Relaxed structures: Pnnm RuAs2(101) on Pnnm OsAs2(101)

1 cell of RuAs2(101) on 1 of OsAs2(101), with [010] along [010]; the film is strained by +0.1% and +0.1% in the plane and +0.0% along its normal. The learned potential PET-MAD placed the film on the substrate, for up to three pairs of terminations. DFT then relaxed up to 6 Å on each side of the interface, with the rest of the substrate held and the rest of the film rigid, and the same atoms of each slab alone.

The interface (72 As, 18 Os and 18 Ru atoms), relaxed in r2SCAN+rVV10:
108
Lattice="6.1967 0 0 0 6.2004 0 0 0 60.48" pbc="T T F"
As 0.846 1.77 7.507
As 2.245 4.871 7.499
Os 3.012 2.647 7.994
Os 0.082 5.747 7.993
As 3.945 0.378 8.106
As 5.348 3.477 8.108
As 0.824 0.281 10.113
As 2.271 3.384 10.114
Os 3.107 1.085 10.545
Os 6.185 4.184 10.546
As 5.355 1.913 10.964
As 3.938 5.016 10.963
As 2.269 1.863 12.727
As 0.829 4.963 12.727
Os 0 2.668 13.178
Os 3.098 5.769 13.178
As 5.368 0.374 13.628
As 3.927 3.474 13.628
As 2.269 0.385 15.369
As 0.829 3.485 15.369
Os 0 1.19 15.82
Os 3.098 4.29 15.82
As 3.927 1.996 16.27
As 5.368 5.096 16.27
As 0.829 2.007 18.011
As 2.269 5.107 18.011
Os 3.098 2.812 18.462
Os 0 5.913 18.462
As 3.927 0.518 18.912
As 5.368 3.618 18.912
As 0.829 0.529 20.653
As 2.269 3.629 20.653
Os 3.098 1.334 21.104
Os 0 4.434 21.104
As 5.368 2.14 21.554
As 3.927 5.24 21.554
As 2.269 2.151 23.295
As 0.829 5.251 23.295
Os 0 2.956 23.746
Os 3.098 6.056 23.746
As 5.368 0.662 24.196
As 3.927 3.762 24.196
As 2.271 0.663 25.941
As 0.83 3.763 25.941
Os 0.001 1.467 26.392
Os 3.1 4.567 26.392
As 3.929 2.27 26.843
As 5.369 5.37 26.843
As 0.83 2.279 28.587
As 2.273 5.38 28.588
Os 3.103 3.083 29.038
Os 0.001 6.183 29.038
As 3.93 0.789 29.49
As 5.37 3.889 29.491
As 0.828 0.805 31.224
As 2.276 3.906 31.225
Ru 3.103 1.615 31.67
Ru 0.002 4.715 31.67
As 5.372 2.428 32.117
As 3.93 5.529 32.117
As 2.276 2.456 33.841
As 0.83 5.556 33.841
Ru 3.102 0.168 34.287
Ru 0.003 3.268 34.286
As 5.374 0.98 34.733
As 3.928 4.081 34.732
As 2.278 1.018 36.457
As 0.83 4.112 36.457
Ru 0.005 1.824 36.903
Ru 3.101 4.924 36.905
As 3.934 2.647 37.345
As 5.373 5.738 37.347
As 0.83 2.667 39.077
As 2.278 5.774 39.077
Ru 0.005 0.379 39.523
Ru 3.101 3.479 39.525
As 3.934 1.202 39.966
As 5.373 4.293 39.967
As 0.83 1.222 41.698
As 2.278 4.329 41.698
Ru 3.101 2.035 42.146
Ru 0.005 5.135 42.144
As 5.373 2.848 42.588
As 3.934 5.957 42.586
As 2.278 2.884 44.318
As 0.83 5.978 44.318
Ru 3.101 0.59 44.766
Ru 0.005 3.69 44.764
As 5.373 1.403 45.208
As 3.934 4.512 45.206
As 2.278 1.439 46.939
As 0.83 4.533 46.938
Ru 0.005 2.245 47.384
Ru 3.101 5.345 47.386
As 3.934 3.067 47.827
As 5.373 6.159 47.828
As 0.848 3.045 49.578
As 2.262 6.146 49.579
Ru 0.017 0.79 49.98
Ru 3.093 3.888 49.979
As 3.933 1.593 50.402
As 5.373 4.691 50.405
As 0.853 1.522 52.383
As 2.261 4.619 52.384
Ru 3.178 2.366 52.495
Ru 6.134 5.471 52.497
As 3.959 0.132 52.965
As 5.355 3.233 52.968

The strained slab of Pnnm RuAs2(101) alone (36 As and 18 Ru atoms), relaxed in r2SCAN+rVV10:
54
Lattice="6.1967 0 0 0 6.2004 0 0 0 35.84" pbc="T T F"
As 0.863 0.847 7.106
As 2.245 3.948 7.106
Ru 3.027 1.708 7.535
Ru 0.08 4.808 7.536
As 5.355 2.542 7.787
As 3.949 5.643 7.787
As 2.272 2.469 9.65
As 0.836 5.568 9.652
Ru 3.118 0.164 10.068
Ru 6.187 3.264 10.067
As 5.367 0.999 10.507
As 3.937 4.101 10.506
As 2.279 1.018 12.237
As 0.831 4.112 12.237
Ru 0.006 1.824 12.683
Ru 3.102 4.925 12.685
As 3.935 2.647 13.125
As 5.374 5.738 13.127
As 0.831 2.667 14.857
As 2.279 5.774 14.857
Ru 0.006 0.379 15.303
Ru 3.102 3.48 15.305
As 3.935 1.202 15.745
As 5.374 4.293 15.747
As 0.831 1.222 17.477
As 2.279 4.329 17.478
Ru 3.102 2.035 17.925
Ru 0.006 5.135 17.923
As 5.374 2.848 18.367
As 3.935 5.957 18.366
As 2.279 2.884 20.098
As 0.831 5.978 20.098
Ru 3.102 0.59 20.546
Ru 0.006 3.69 20.544
As 5.374 1.403 20.988
As 3.935 4.512 20.986
As 2.279 1.439 22.718
As 0.831 4.533 22.718
Ru 0.006 2.245 23.164
Ru 3.102 5.345 23.166
As 3.935 3.067 23.607
As 5.374 6.159 23.608
As 0.849 3.045 25.358
As 2.262 6.146 25.359
Ru 0.018 0.79 25.76
Ru 3.094 3.888 25.759
As 3.934 1.593 26.182
As 5.374 4.691 26.184
As 0.854 1.522 28.163
As 2.261 4.619 28.164
Ru 3.179 2.366 28.275
Ru 6.135 5.471 28.277
As 3.959 0.132 28.745
As 5.356 3.233 28.748
